Relaxed structures: LaSeO3F

In LaSeO3F, a fraction x of the Se atoms was replaced by Te. Every composition used one cell of 12 atoms with 2 of these sites, and the atoms and the lattice relaxed.

La2TeSeO6F2 (P1), relaxed in PBEsol:
12
Lattice="-0.2282 -0.0745 -4.6258 -0.223 6.7595 0.9135 7.3482 -0.2541 0.3166" pbc="T T T"
O 0.121 5.405 -3.718
O 5.077 3.172 -3.444
La 5.021 5.545 -3.327
O 2.609 5.347 -3.192
Se 1.272 4.243 -3.149
F 1.63 1.076 -2.314
F 5.266 5.28 -1.024
Te 5.679 2.289 -0.365
O 4.252 1.048 -0.325
La 1.879 0.893 -0.005
O 1.751 3.324 0.139
O 6.826 0.961 0.351

LaTeO3F (P-1), relaxed in PBEsol:
{"group": "P-1", "cell": {"a": 4.63, "b": 6.888, "c": 7.387, "alpha": 93.43, "beta": 95.6, "gamma": 98.77}, "sites": [["F", "2i", 0.4351, 0.8169, 0.7577], ["La", "2i", 0.0586, 0.1368, 0.2611], ["O", "2i", 0.0224, 0.183, 0.9345], ["O", "2i", 0.1088, 0.4909, 0.2663], ["O", "2i", 0.1425, 0.1801, 0.5884], ["Te", "2i", 0.202, 0.3729, 0.7878]]}
